Relaxed structures from a DFT study of NH2 adsorbed on Ir(111) precovered with 1.2 (EtCp) per nm²

They can include metastable forms and reference structures, such as a clean host or a free molecule. Learned potentials proposed many of the starting structures, and made any amorphous part.

A slab (C14H20Ir150N), relaxed in rev-vdW-DF2 with the first 100 atoms held:
185
Lattice="13.643 0 0 -6.8215 11.8152 0 0 0 27.5" pbc="T T F"
Ir 1.364 0.788 6
Ir 4.093 0.788 6
Ir 6.821 0.788 6
Ir 9.55 0.788 6
Ir 12.279 0.788 6
Ir 0 3.151 6
Ir 2.729 3.151 6
Ir 5.457 3.151 6
Ir 8.186 3.151 6
Ir 10.914 3.151 6
Ir -1.364 5.514 6
Ir 1.364 5.514 6
Ir 4.093 5.514 6
Ir 6.822 5.514 6
Ir 9.55 5.514 6
Ir -2.729 7.877 6
Ir 0 7.877 6
Ir 2.729 7.877 6
Ir 5.457 7.877 6
Ir 8.186 7.877 6
Ir -4.093 10.24 6
Ir -1.364 10.24 6
Ir 1.364 10.24 6
Ir 4.093 10.24 6
Ir 6.822 10.24 6
Ir 0 0 8.228
Ir 2.729 0 8.228
Ir 5.457 0 8.228
Ir 8.186 0 8.228
Ir 10.914 0 8.228
Ir -1.364 2.363 8.228
Ir 1.364 2.363 8.228
Ir 4.093 2.363 8.228
Ir 6.822 2.363 8.228
Ir 9.55 2.363 8.228
Ir -2.729 4.726 8.228
Ir 0 4.726 8.228
Ir 2.729 4.726 8.228
Ir 5.457 4.726 8.228
Ir 8.186 4.726 8.228
Ir -4.093 7.089 8.228
Ir -1.364 7.089 8.228
Ir 1.364 7.089 8.228
Ir 4.093 7.089 8.228
Ir 6.821 7.089 8.228
Ir -5.457 9.452 8.228
Ir -2.729 9.452 8.228
Ir 0 9.452 8.228
Ir 2.729 9.452 8.228
Ir 5.457 9.452 8.228
Ir 0 1.575 10.456
Ir 2.729 1.575 10.456
Ir 5.457 1.575 10.456
Ir 8.186 1.575 10.456
Ir 10.914 1.575 10.456
Ir -1.364 3.938 10.456
Ir 1.364 3.938 10.456
Ir 4.093 3.938 10.456
Ir 6.822 3.938 10.456
Ir 9.55 3.938 10.456
Ir -2.729 6.301 10.456
Ir 0 6.301 10.456
Ir 2.729 6.301 10.456
Ir 5.457 6.301 10.456
Ir 8.186 6.301 10.456
Ir -4.093 8.665 10.456
Ir -1.364 8.665 10.456
Ir 1.364 8.665 10.456
Ir 4.093 8.665 10.456
Ir 6.821 8.665 10.456
Ir -5.457 11.027 10.456
Ir -2.729 11.027 10.456
Ir 0 11.027 10.456
Ir 2.729 11.027 10.456
Ir 5.457 11.027 10.456
Ir 1.364 0.788 12.684
Ir 4.093 0.788 12.684
Ir 6.821 0.788 12.684
Ir 9.55 0.788 12.684
Ir 12.279 0.788 12.684
Ir 0 3.151 12.684
Ir 2.729 3.151 12.684
Ir 5.457 3.151 12.684
Ir 8.186 3.151 12.684
Ir 10.914 3.151 12.684
Ir -1.364 5.514 12.684
Ir 1.364 5.514 12.684
Ir 4.093 5.514 12.684
Ir 6.822 5.514 12.684
Ir 9.55 5.514 12.684
Ir -2.729 7.877 12.684
Ir 0 7.877 12.684
Ir 2.729 7.877 12.684
Ir 5.457 7.877 12.684
Ir 8.186 7.877 12.684
Ir -4.093 10.24 12.684
Ir -1.364 10.24 12.684
Ir 1.364 10.24 12.684
Ir 4.093 10.24 12.684
Ir 6.822 10.24 12.684
Ir 8.189 0.005 14.918
Ir 1.369 2.37 14.898
Ir 4.099 2.366 14.905
Ir 6.836 2.357 14.919
Ir 9.538 2.357 14.914
Ir 12.277 2.36 14.899
Ir -2.72 4.736 14.92
Ir 0.016 4.721 14.915
Ir 2.733 4.724 14.889
Ir 5.445 4.715 14.922
Ir 8.188 4.724 14.908
Ir -4.088 7.084 14.92
Ir -1.38 7.08 14.908
Ir 1.357 7.096 14.889
Ir 4.102 7.094 14.887
Ir 6.835 7.08 14.903
Ir -5.434 9.434 14.918
Ir -2.735 9.434 14.905
Ir -0.002 9.461 14.906
Ir 2.73 9.479 14.911
Ir 5.459 9.454 14.89
Ir -6.82 11.811 14.898
Ir -4.086 11.799 14.876
Ir -1.354 11.808 14.909
Ir 4.077 11.81 14.903
Ir 2.726 1.505 17.04
Ir 2.733 6.369 17.047
Ir 0 1.566 17.087
Ir 5.424 1.583 17.064
Ir 10.956 1.588 17.053
Ir -1.328 3.919 17.074
Ir 6.795 3.949 17.077
Ir 9.555 3.923 17.059
Ir 0.024 6.294 17.069
Ir 5.446 6.307 17.08
Ir 1.355 8.636 17.055
Ir -1.34 8.67 17.053
Ir 4.116 8.665 17.072
Ir 6.791 8.675 17.053
Ir -5.46 11.039 17.073
Ir -2.738 11.035 17.071
Ir 5.474 11.026 17.068
Ir 1.377 3.95 17.173
Ir 4.077 3.956 17.179
Ir 8.162 6.293 17.154
Ir -0.017 11.012 17.158
Ir 8.176 1.602 17.258
Ir -2.708 6.28 17.262
Ir -4.113 8.686 17.314
Ir 2.747 11.004 17.315
N 2.724 3.911 18.783
C 8.692 6.565 19.198
C 0.501 11.328 19.199
C 9.649 0.05 19.333
C 7.486 0.998 19.26
C 8.884 1.326 19.306
C 10.066 5.978 19.261
C -2.603 7.034 19.308
C 8.888 8.053 19.349
C -3.34 8.327 19.338
C 1.893 10.767 19.349
H 2.722 3.064 19.358
H 2.721 4.748 19.373
H 4.062 8.865 19.518
H -5.337 10.878 19.527
H 6.696 1.646 19.645
H 10.245 4.974 19.65
H 1.53 8.668 19.63
H 6.877 8.769 19.598
H 9.288 2.242 19.738
H -1.605 6.931 19.737
H 10.648 0.003 19.768
H 7.922 6.107 19.833
H -2.894 9.22 19.778
H -0.272 10.887 19.844
C 7.852 8.83 20.128
C 2.069 9.492 20.142
C 3.496 9.065 20.45
C -5.466 10.28 20.451
H 3.504 8.138 21.042
H 4.046 9.837 21.012
H -4.539 10.373 21.038
H 7.359 10.74 21.024
H 7.702 8.27 21.073
H 1.524 9.652 21.095

A slab (C14H20Ir150N), relaxed in rev-vdW-DF2 with the first 100 atoms held:
185
Lattice="13.643 0 0 -6.8215 11.8152 0 0 0 27.5" pbc="T T F"
Ir 1.364 0.788 6
Ir 4.093 0.788 6
Ir 6.821 0.788 6
Ir 9.55 0.788 6
Ir 12.279 0.788 6
Ir 0 3.151 6
Ir 2.729 3.151 6
Ir 5.457 3.151 6
Ir 8.186 3.151 6
Ir 10.914 3.151 6
Ir -1.364 5.514 6
Ir 1.364 5.514 6
Ir 4.093 5.514 6
Ir 6.822 5.514 6
Ir 9.55 5.514 6
Ir -2.729 7.877 6
Ir 0 7.877 6
Ir 2.729 7.877 6
Ir 5.457 7.877 6
Ir 8.186 7.877 6
Ir -4.093 10.24 6
Ir -1.364 10.24 6
Ir 1.364 10.24 6
Ir 4.093 10.24 6
Ir 6.822 10.24 6
Ir 0 0 8.228
Ir 2.729 0 8.228
Ir 5.457 0 8.228
Ir 8.186 0 8.228
Ir 10.914 0 8.228
Ir -1.364 2.363 8.228
Ir 1.364 2.363 8.228
Ir 4.093 2.363 8.228
Ir 6.822 2.363 8.228
Ir 9.55 2.363 8.228
Ir -2.729 4.726 8.228
Ir 0 4.726 8.228
Ir 2.729 4.726 8.228
Ir 5.457 4.726 8.228
Ir 8.186 4.726 8.228
Ir -4.093 7.089 8.228
Ir -1.364 7.089 8.228
Ir 1.364 7.089 8.228
Ir 4.093 7.089 8.228
Ir 6.821 7.089 8.228
Ir -5.457 9.452 8.228
Ir -2.729 9.452 8.228
Ir 0 9.452 8.228
Ir 2.729 9.452 8.228
Ir 5.457 9.452 8.228
Ir 0 1.575 10.456
Ir 2.729 1.575 10.456
Ir 5.457 1.575 10.456
Ir 8.186 1.575 10.456
Ir 10.914 1.575 10.456
Ir -1.364 3.938 10.456
Ir 1.364 3.938 10.456
Ir 4.093 3.938 10.456
Ir 6.822 3.938 10.456
Ir 9.55 3.938 10.456
Ir -2.729 6.301 10.456
Ir 0 6.301 10.456
Ir 2.729 6.301 10.456
Ir 5.457 6.301 10.456
Ir 8.186 6.301 10.456
Ir -4.093 8.665 10.456
Ir -1.364 8.665 10.456
Ir 1.364 8.665 10.456
Ir 4.093 8.665 10.456
Ir 6.821 8.665 10.456
Ir -5.457 11.027 10.456
Ir -2.729 11.027 10.456
Ir 0 11.027 10.456
Ir 2.729 11.027 10.456
Ir 5.457 11.027 10.456
Ir 1.364 0.788 12.684
Ir 4.093 0.788 12.684
Ir 6.821 0.788 12.684
Ir 9.55 0.788 12.684
Ir 12.279 0.788 12.684
Ir 0 3.151 12.684
Ir 2.729 3.151 12.684
Ir 5.457 3.151 12.684
Ir 8.186 3.151 12.684
Ir 10.914 3.151 12.684
Ir -1.364 5.514 12.684
Ir 1.364 5.514 12.684
Ir 4.093 5.514 12.684
Ir 6.822 5.514 12.684
Ir 9.55 5.514 12.684
Ir -2.729 7.877 12.684
Ir 0 7.877 12.684
Ir 2.729 7.877 12.684
Ir 5.457 7.877 12.684
Ir 8.186 7.877 12.684
Ir -4.093 10.24 12.684
Ir -1.364 10.24 12.684
Ir 1.364 10.24 12.684
Ir 4.093 10.24 12.684
Ir 6.822 10.24 12.684
Ir 2.735 0 14.896
Ir 5.461 0.001 14.903
Ir -1.361 2.359 14.9
Ir 1.385 2.353 14.92
Ir 4.097 2.36 14.888
Ir 6.804 2.352 14.926
Ir 9.545 2.357 14.899
Ir -2.727 4.745 14.922
Ir -0.001 4.727 14.889
Ir 2.725 4.735 14.889
Ir 5.468 4.734 14.885
Ir 8.191 4.732 14.903
Ir -4.09 7.086 14.918
Ir -1.377 7.079 14.906
Ir 1.365 7.102 14.903
Ir 4.098 7.117 14.92
Ir 6.829 7.093 14.9
Ir -5.44 9.444 14.919
Ir -2.737 9.432 14.893
Ir 0.005 9.445 14.911
Ir 5.446 9.444 14.913
Ir 2.733 9.454 14.919
Ir 1.377 11.808 14.912
Ir 4.083 11.8 14.903
Ir 6.822 11.808 14.901
Ir 4.097 4.003 17.042
Ir -1.345 8.668 17.048
Ir -2.727 10.984 17.035
Ir 0.014 1.573 17.084
Ir 8.171 1.59 17.076
Ir 10.921 1.591 17.074
Ir -1.342 3.924 17.075
Ir 1.365 3.94 17.077
Ir 6.81 3.937 17.085
Ir 9.549 3.898 17.059
Ir 0.012 6.275 17.073
Ir 2.715 6.27 17.061
Ir 5.471 6.294 17.071
Ir 6.809 8.677 17.053
Ir -5.46 11.044 17.079
Ir -0.029 11.038 17.06
Ir 5.491 11.054 17.054
Ir 2.739 1.596 17.172
Ir 5.438 1.595 17.184
Ir 8.167 6.274 17.153
Ir 1.344 8.646 17.158
Ir -2.713 6.256 17.318
Ir 4.108 8.642 17.317
Ir -4.104 8.678 17.265
Ir 2.72 11.059 17.252
N 4.082 1.564 18.79
C 8.674 6.588 19.197
C 1.862 8.971 19.197
C 10.06 6.013 19.348
C -2.637 7.101 19.338
C 8.852 8.071 19.26
C -3.389 8.386 19.309
C 3.255 8.412 19.349
C 4.187 9.513 19.333
C 2.023 10.457 19.256
C 3.421 10.788 19.302
H 4.08 0.722 19.371
H 4.077 2.405 19.374
H -1.424 4.099 19.522
H 5.413 6.502 19.503
H 9.675 3.914 19.598
H 2.885 6.316 19.634
H 1.234 11.106 19.638
H 8.071 8.727 19.65
H -2.976 9.298 19.742
H 3.824 11.708 19.727
H 7.897 6.15 19.839
H -1.641 7.041 19.78
H 1.09 8.53 19.844
H 5.184 9.47 19.774
C 10.217 4.727 20.125
C 3.43 7.138 20.142
C -2.007 4.285 20.446
C 4.857 6.707 20.441
H 11.628 3.346 21.019
H -1.463 5.041 21.032
H 4.866 5.782 21.035
H 5.412 7.478 20.998
H 9.659 4.878 21.072
H 2.89 7.3 21.098

A slab (C14H20Ir150N), relaxed in rev-vdW-DF2 with the first 100 atoms held:
185
Lattice="13.643 0 0 -6.8215 11.8152 0 0 0 27.5" pbc="T T F"
Ir 1.364 0.788 6
Ir 4.093 0.788 6
Ir 6.821 0.788 6
Ir 9.55 0.788 6
Ir 12.279 0.788 6
Ir 0 3.151 6
Ir 2.729 3.151 6
Ir 5.457 3.151 6
Ir 8.186 3.151 6
Ir 10.914 3.151 6
Ir -1.364 5.514 6
Ir 1.364 5.514 6
Ir 4.093 5.514 6
Ir 6.822 5.514 6
Ir 9.55 5.514 6
Ir -2.729 7.877 6
Ir 0 7.877 6
Ir 2.729 7.877 6
Ir 5.457 7.877 6
Ir 8.186 7.877 6
Ir -4.093 10.24 6
Ir -1.364 10.24 6
Ir 1.364 10.24 6
Ir 4.093 10.24 6
Ir 6.822 10.24 6
Ir 0 0 8.228
Ir 2.729 0 8.228
Ir 5.457 0 8.228
Ir 8.186 0 8.228
Ir 10.914 0 8.228
Ir -1.364 2.363 8.228
Ir 1.364 2.363 8.228
Ir 4.093 2.363 8.228
Ir 6.822 2.363 8.228
Ir 9.55 2.363 8.228
Ir -2.729 4.726 8.228
Ir 0 4.726 8.228
Ir 2.729 4.726 8.228
Ir 5.457 4.726 8.228
Ir 8.186 4.726 8.228
Ir -4.093 7.089 8.228
Ir -1.364 7.089 8.228
Ir 1.364 7.089 8.228
Ir 4.093 7.089 8.228
Ir 6.821 7.089 8.228
Ir -5.457 9.452 8.228
Ir -2.729 9.452 8.228
Ir 0 9.452 8.228
Ir 2.729 9.452 8.228
Ir 5.457 9.452 8.228
Ir 0 1.575 10.456
Ir 2.729 1.575 10.456
Ir 5.457 1.575 10.456
Ir 8.186 1.575 10.456
Ir 10.914 1.575 10.456
Ir -1.364 3.938 10.456
Ir 1.364 3.938 10.456
Ir 4.093 3.938 10.456
Ir 6.822 3.938 10.456
Ir 9.55 3.938 10.456
Ir -2.729 6.301 10.456
Ir 0 6.301 10.456
Ir 2.729 6.301 10.456
Ir 5.457 6.301 10.456
Ir 8.186 6.301 10.456
Ir -4.093 8.665 10.456
Ir -1.364 8.665 10.456
Ir 1.364 8.665 10.456
Ir 4.093 8.665 10.456
Ir 6.821 8.665 10.456
Ir -5.457 11.027 10.456
Ir -2.729 11.027 10.456
Ir 0 11.027 10.456
Ir 2.729 11.027 10.456
Ir 5.457 11.027 10.456
Ir 1.364 0.788 12.684
Ir 4.093 0.788 12.684
Ir 6.821 0.788 12.684
Ir 9.55 0.788 12.684
Ir 12.279 0.788 12.684
Ir 0 3.151 12.684
Ir 2.729 3.151 12.684
Ir 5.457 3.151 12.684
Ir 8.186 3.151 12.684
Ir 10.914 3.151 12.684
Ir -1.364 5.514 12.684
Ir 1.364 5.514 12.684
Ir 4.093 5.514 12.684
Ir 6.822 5.514 12.684
Ir 9.55 5.514 12.684
Ir -2.729 7.877 12.684
Ir 0 7.877 12.684
Ir 2.729 7.877 12.684
Ir 5.457 7.877 12.684
Ir 8.186 7.877 12.684
Ir -4.093 10.24 12.684
Ir -1.364 10.24 12.684
Ir 1.364 10.24 12.684
Ir 4.093 10.24 12.684
Ir 6.822 10.24 12.684
Ir -0.002 0.003 14.896
Ir 2.727 0.003 14.899
Ir 5.458 0.015 14.903
Ir 8.182 0.029 14.919
Ir 10.911 0.006 14.891
Ir -1.361 2.373 14.906
Ir 1.369 2.388 14.924
Ir 4.101 2.374 14.908
Ir 6.821 2.369 14.92
Ir 9.536 2.36 14.906
Ir -2.721 4.719 14.908
Ir 0.007 4.726 14.918
Ir 2.719 4.72 14.914
Ir 8.176 4.709 14.902
Ir -4.084 7.086 14.889
Ir -1.346 7.084 14.905
Ir 1.354 7.076 14.903
Ir 4.096 7.079 14.909
Ir 6.823 7.083 14.887
Ir 5.466 9.449 14.897
Ir 8.171 9.439 14.921
Ir -2.731 9.456 14.892
Ir -0.005 9.452 14.892
Ir 2.719 9.457 14.879
Ir 5.473 4.741 14.951
Ir 8.247 6.296 17.044
Ir 4.031 8.704 17.042
Ir -0.004 1.532 17.065
Ir 10.927 1.55 17.073
Ir 2.733 1.556 17.076
Ir 9.576 3.944 17.05
Ir 4.075 3.953 17.061
Ir -2.748 6.326 17.054
Ir 2.748 6.327 17.055
Ir -4.088 8.668 17.08
Ir -1.378 8.685 17.075
Ir 1.359 8.689 17.065
Ir -5.464 11.015 17.079
Ir -2.743 11.015 17.083
Ir -0.01 10.993 17.057
Ir 2.74 11.023 17.068
Ir 5.454 11.03 17.08
Ir 5.44 1.551 17.155
Ir -1.378 3.914 17.152
Ir 5.471 6.343 17.16
Ir 6.831 8.656 17.171
Ir 8.2 1.54 17.323
Ir 1.379 3.908 17.322
Ir 6.823 3.958 17.261
Ir -0.005 6.33 17.252
N 6.115 7.517 18.789
C 5.947 1.873 19.199
C -0.87 4.237 19.195
C 8.281 2.38 19.342
C 6.13 3.356 19.258
C 7.534 3.667 19.309
C 1.454 4.779 19.338
C -0.71 5.722 19.253
C 0.688 6.054 19.303
C 7.331 1.295 19.352
C 0.523 3.678 19.352
H 6.851 7.117 19.377
H 5.393 7.958 19.365
H 2.676 1.762 19.491
H 2.666 11.197 19.533
H 0.149 1.58 19.632
H 5.35 4.016 19.644
H -1.501 6.371 19.633
H 0.123 11.01 19.6
H 7.954 4.575 19.743
H 1.087 6.976 19.729
H 5.167 1.44 19.84
H 9.277 2.317 19.784
H -1.644 3.796 19.838
H 2.45 4.735 19.782
C 7.484 0.009 20.13
C 0.697 2.401 20.14
C 2.124 1.964 20.432
C 2.081 11.383 20.455
H 9.444 0.324 21.043
H 2.132 1.034 21.018
H 2.685 2.731 20.99
H 2.069 10.444 21.028
H 6.923 0.159 21.074
H 0.162 2.561 21.098

A slab (C14H20Ir150N), relaxed in rev-vdW-DF2 with the first 100 atoms held:
185
Lattice="13.643 0 0 -6.8215 11.8152 0 0 0 27.5" pbc="T T F"
Ir 1.364 0.788 6
Ir 4.093 0.788 6
Ir 6.821 0.788 6
Ir 9.55 0.788 6
Ir 12.279 0.788 6
Ir 0 3.151 6
Ir 2.729 3.151 6
Ir 5.457 3.151 6
Ir 8.186 3.151 6
Ir 10.914 3.151 6
Ir -1.364 5.514 6
Ir 1.364 5.514 6
Ir 4.093 5.514 6
Ir 6.822 5.514 6
Ir 9.55 5.514 6
Ir -2.729 7.877 6
Ir 0 7.877 6
Ir 2.729 7.877 6
Ir 5.457 7.877 6
Ir 8.186 7.877 6
Ir -4.093 10.24 6
Ir -1.364 10.24 6
Ir 1.364 10.24 6
Ir 4.093 10.24 6
Ir 6.822 10.24 6
Ir 0 0 8.228
Ir 2.729 0 8.228
Ir 5.457 0 8.228
Ir 8.186 0 8.228
Ir 10.914 0 8.228
Ir -1.364 2.363 8.228
Ir 1.364 2.363 8.228
Ir 4.093 2.363 8.228
Ir 6.822 2.363 8.228
Ir 9.55 2.363 8.228
Ir -2.729 4.726 8.228
Ir 0 4.726 8.228
Ir 2.729 4.726 8.228
Ir 5.457 4.726 8.228
Ir 8.186 4.726 8.228
Ir -4.093 7.089 8.228
Ir -1.364 7.089 8.228
Ir 1.364 7.089 8.228
Ir 4.093 7.089 8.228
Ir 6.821 7.089 8.228
Ir -5.457 9.452 8.228
Ir -2.729 9.452 8.228
Ir 0 9.452 8.228
Ir 2.729 9.452 8.228
Ir 5.457 9.452 8.228
Ir 0 1.575 10.456
Ir 2.729 1.575 10.456
Ir 5.457 1.575 10.456
Ir 8.186 1.575 10.456
Ir 10.914 1.575 10.456
Ir -1.364 3.938 10.456
Ir 1.364 3.938 10.456
Ir 4.093 3.938 10.456
Ir 6.822 3.938 10.456
Ir 9.55 3.938 10.456
Ir -2.729 6.301 10.456
Ir 0 6.301 10.456
Ir 2.729 6.301 10.456
Ir 5.457 6.301 10.456
Ir 8.186 6.301 10.456
Ir -4.093 8.665 10.456
Ir -1.364 8.665 10.456
Ir 1.364 8.665 10.456
Ir 4.093 8.665 10.456
Ir 6.821 8.665 10.456
Ir -5.457 11.027 10.456
Ir -2.729 11.027 10.456
Ir 0 11.027 10.456
Ir 2.729 11.027 10.456
Ir 5.457 11.027 10.456
Ir 1.364 0.788 12.684
Ir 4.093 0.788 12.684
Ir 6.821 0.788 12.684
Ir 9.55 0.788 12.684
Ir 12.279 0.788 12.684
Ir 0 3.151 12.684
Ir 2.729 3.151 12.684
Ir 5.457 3.151 12.684
Ir 8.186 3.151 12.684
Ir 10.914 3.151 12.684
Ir -1.364 5.514 12.684
Ir 1.364 5.514 12.684
Ir 4.093 5.514 12.684
Ir 6.822 5.514 12.684
Ir 9.55 5.514 12.684
Ir -2.729 7.877 12.684
Ir 0 7.877 12.684
Ir 2.729 7.877 12.684
Ir 5.457 7.877 12.684
Ir 8.186 7.877 12.684
Ir -4.093 10.24 12.684
Ir -1.364 10.24 12.684
Ir 1.364 10.24 12.684
Ir 4.093 10.24 12.684
Ir 6.822 10.24 12.684
Ir 1.361 2.364 14.905
Ir 4.093 2.362 14.898
Ir 6.821 2.354 14.897
Ir 9.559 2.352 14.9
Ir 12.278 2.351 14.908
Ir -2.721 4.721 14.902
Ir 0.017 4.714 14.926
Ir 2.727 4.722 14.887
Ir 5.439 4.713 14.92
Ir 8.184 4.721 14.901
Ir -4.084 7.093 14.905
Ir -1.36 7.103 14.916
Ir 1.356 7.096 14.885
Ir 4.098 7.099 14.891
Ir 6.824 7.088 14.892
Ir -5.449 9.445 14.903
Ir -2.725 9.447 14.918
Ir -0.011 9.448 14.909
Ir 2.73 9.472 14.908
Ir 5.459 9.471 14.906
Ir -4.077 11.8 14.901
Ir -1.376 11.801 14.911
Ir 1.373 11.8 14.922
Ir 4.095 11.813 14.918
Ir 6.811 11.8 14.922
Ir 2.73 1.53 17.038
Ir 2.733 6.367 17.045
Ir 0.027 1.591 17.069
Ir 5.458 1.596 17.078
Ir 8.153 1.6 17.058
Ir -1.346 3.942 17.083
Ir 6.807 3.935 17.082
Ir 9.545 3.945 17.077
Ir -2.725 6.259 17.058
Ir 0.017 6.295 17.078
Ir 5.459 6.306 17.076
Ir 8.171 6.288 17.079
Ir 1.36 8.646 17.068
Ir 4.102 8.632 17.052
Ir 6.825 8.641 17.066
Ir -5.466 11.026 17.054
Ir 0.011 11.045 17.052
Ir 10.915 1.616 17.167
Ir 1.382 3.958 17.184
Ir 4.083 3.959 17.177
Ir -4.124 8.632 17.165
Ir -1.347 8.628 17.279
Ir -2.736 11.041 17.269
Ir 2.704 11.032 17.266
Ir 5.488 11.029 17.266
N 2.738 3.92 18.791
C 10.922 1.035 19.23
C -3.628 8.924 19.229
C 9.736 0.107 19.268
C 12.103 0.099 19.254
C -2.232 8.36 19.273
C -1.264 9.423 19.314
C -3.409 10.415 19.251
C 4.839 10.547 19.301
C 3.351 10.552 19.304
C -2.003 10.715 19.305
H 2.742 3.075 19.369
H 2.741 4.758 19.379
H 9.696 3.693 19.486
H 8.352 6.52 19.492
H 8.778 0.44 19.672
H 13.056 0.438 19.667
H -2.039 7.365 19.676
H 2.779 9.732 19.739
H 5.409 9.725 19.737
H -4.178 11.072 19.663
H -1.582 11.621 19.744
H -0.272 9.331 19.758
H 11.913 2.717 20.114
H 8.058 8.937 20.099
C 10.993 2.132 20.291
C -4.617 8.439 20.288
C 9.801 3.073 20.4
C 8.816 6.936 20.409
H 8.848 2.54 20.537
H 9.76 6.393 20.57
H 9.929 3.76 21.25
H 8.144 6.705 21.249
H 11.13 1.621 21.267
H -4.253 8.824 21.264

A slab (C14H18Ir150), relaxed in rev-vdW-DF2 with the first 100 atoms held:
182
Lattice="13.643 0 0 -6.8215 11.8152 0 0 0 27.5" pbc="T T F"
Ir 1.364 0.788 6
Ir 4.093 0.788 6
Ir 6.821 0.788 6
Ir 9.55 0.788 6
Ir 12.279 0.788 6
Ir 0 3.151 6
Ir 2.729 3.151 6
Ir 5.457 3.151 6
Ir 8.186 3.151 6
Ir 10.914 3.151 6
Ir -1.364 5.514 6
Ir 1.364 5.514 6
Ir 4.093 5.514 6
Ir 6.822 5.514 6
Ir 9.55 5.514 6
Ir -2.729 7.877 6
Ir 0 7.877 6
Ir 2.729 7.877 6
Ir 5.457 7.877 6
Ir 8.186 7.877 6
Ir -4.093 10.24 6
Ir -1.364 10.24 6
Ir 1.364 10.24 6
Ir 4.093 10.24 6
Ir 6.822 10.24 6
Ir 0 0 8.228
Ir 2.729 0 8.228
Ir 5.457 0 8.228
Ir 8.186 0 8.228
Ir 10.914 0 8.228
Ir -1.364 2.363 8.228
Ir 1.364 2.363 8.228
Ir 4.093 2.363 8.228
Ir 6.822 2.363 8.228
Ir 9.55 2.363 8.228
Ir -2.729 4.726 8.228
Ir 0 4.726 8.228
Ir 2.729 4.726 8.228
Ir 5.457 4.726 8.228
Ir 8.186 4.726 8.228
Ir -4.093 7.089 8.228
Ir -1.364 7.089 8.228
Ir 1.364 7.089 8.228
Ir 4.093 7.089 8.228
Ir 6.821 7.089 8.228
Ir -5.457 9.452 8.228
Ir -2.729 9.452 8.228
Ir 0 9.452 8.228
Ir 2.729 9.452 8.228
Ir 5.457 9.452 8.228
Ir 0 1.575 10.456
Ir 2.729 1.575 10.456
Ir 5.457 1.575 10.456
Ir 8.186 1.575 10.456
Ir 10.914 1.575 10.456
Ir -1.364 3.938 10.456
Ir 1.364 3.938 10.456
Ir 4.093 3.938 10.456
Ir 6.822 3.938 10.456
Ir 9.55 3.938 10.456
Ir -2.729 6.301 10.456
Ir 0 6.301 10.456
Ir 2.729 6.301 10.456
Ir 5.457 6.301 10.456
Ir 8.186 6.301 10.456
Ir -4.093 8.665 10.456
Ir -1.364 8.665 10.456
Ir 1.364 8.665 10.456
Ir 4.093 8.665 10.456
Ir 6.821 8.665 10.456
Ir -5.457 11.027 10.456
Ir -2.729 11.027 10.456
Ir 0 11.027 10.456
Ir 2.729 11.027 10.456
Ir 5.457 11.027 10.456
Ir 1.364 0.788 12.684
Ir 4.093 0.788 12.684
Ir 6.821 0.788 12.684
Ir 9.55 0.788 12.684
Ir 12.279 0.788 12.684
Ir 0 3.151 12.684
Ir 2.729 3.151 12.684
Ir 5.457 3.151 12.684
Ir 8.186 3.151 12.684
Ir 10.914 3.151 12.684
Ir -1.364 5.514 12.684
Ir 1.364 5.514 12.684
Ir 4.093 5.514 12.684
Ir 6.822 5.514 12.684
Ir 9.55 5.514 12.684
Ir -2.729 7.877 12.684
Ir 0 7.877 12.684
Ir 2.729 7.877 12.684
Ir 5.457 7.877 12.684
Ir 8.186 7.877 12.684
Ir -4.093 10.24 12.684
Ir -1.364 10.24 12.684
Ir 1.364 10.24 12.684
Ir 4.093 10.24 12.684
Ir 6.822 10.24 12.684
Ir 8.19 0.004 14.92
Ir 1.367 2.361 14.89
Ir 4.102 2.358 14.898
Ir 6.841 2.358 14.919
Ir 9.539 2.356 14.915
Ir 12.271 2.361 14.9
Ir -2.726 4.74 14.917
Ir -0.003 4.73 14.887
Ir 2.732 4.726 14.891
Ir 5.466 4.725 14.892
Ir 8.194 4.727 14.905
Ir -4.088 7.09 14.922
Ir -1.38 7.086 14.911
Ir 1.361 7.095 14.896
Ir 4.096 7.092 14.898
Ir 6.837 7.085 14.905
Ir -5.433 9.441 14.923
Ir -2.735 9.441 14.909
Ir -0.002 9.46 14.911
Ir 2.73 9.476 14.916
Ir 5.458 9.453 14.894
Ir -6.821 11.812 14.899
Ir -4.085 11.808 14.892
Ir -1.352 11.81 14.91
Ir 4.076 11.809 14.903
Ir 0.007 1.581 17.082
Ir 2.727 1.583 17.079
Ir 5.419 1.596 17.063
Ir 10.957 1.587 17.055
Ir -1.337 3.925 17.074
Ir 1.37 3.936 17.078
Ir 4.087 3.945 17.077
Ir 9.555 3.926 17.057
Ir 6.803 3.954 17.078
Ir 0.026 6.281 17.07
Ir 2.729 6.29 17.081
Ir 5.443 6.295 17.08
Ir 1.364 8.623 17.059
Ir -1.343 8.675 17.056
Ir 4.108 8.653 17.075
Ir 6.792 8.678 17.055
Ir 5.471 11.024 17.069
Ir -5.458 11.056 17.078
Ir -2.739 11.05 17.076
Ir 8.159 6.295 17.156
Ir -0.016 11.01 17.158
Ir 8.174 1.601 17.256
Ir -2.706 6.282 17.262
Ir -4.112 8.697 17.314
Ir 2.746 10.996 17.312
C 8.695 6.572 19.198
C 0.5 11.324 19.2
C 9.648 0.042 19.333
C 7.486 0.994 19.26
C 8.885 1.319 19.305
C 10.068 5.986 19.262
C -2.602 7.042 19.308
C 8.889 8.06 19.349
C -3.339 8.335 19.338
C 1.891 10.761 19.35
H 4.056 8.853 19.501
H -5.352 10.888 19.509
H 6.698 1.642 19.645
H 1.522 8.66 19.619
H 6.876 8.768 19.593
H 9.291 2.234 19.737
H 10.249 4.983 19.654
H -1.604 6.94 19.736
H 7.926 6.115 19.835
H -2.895 9.228 19.782
H -0.274 10.885 19.845
H 3.826 11.809 19.768
C 7.851 8.839 20.121
C 2.066 9.481 20.134
C 3.492 9.047 20.436
C -5.475 10.292 20.436
H 3.497 8.114 21.017
H 4.044 9.813 21.002
H -4.547 10.395 21.019
H 7.35 10.751 21.009
H 7.704 8.284 21.07
H 1.523 9.636 21.088
